Relaxed crystal structures

Pd3Te4 (C2/m), relaxed in r2SCAN:
{"group": "C2/m", "cell": {"a": 13.255, "b": 4.177, "c": 7.005, "beta": 121.46}, "sites": [["Pd", "2a", 0, 0, 0], ["Pd", "4i", 0.259, 0, 0.2745], ["Te", "4i", 0.1178, 0, 0.4598], ["Te", "4i", 0.3651, 0, 0.0241]]}

MgPdTe (Pnma), relaxed in r2SCAN:
{"group": "Pnma", "cell": {"a": 7.681, "b": 4.451, "c": 7.522}, "sites": [["Mg", "4c", 0.0086, 0.25, 0.7299], ["Pd", "4c", 0.0758, 0.25, 0.0895], ["Te", "4c", 0.7236, 0.25, 0.078]]}
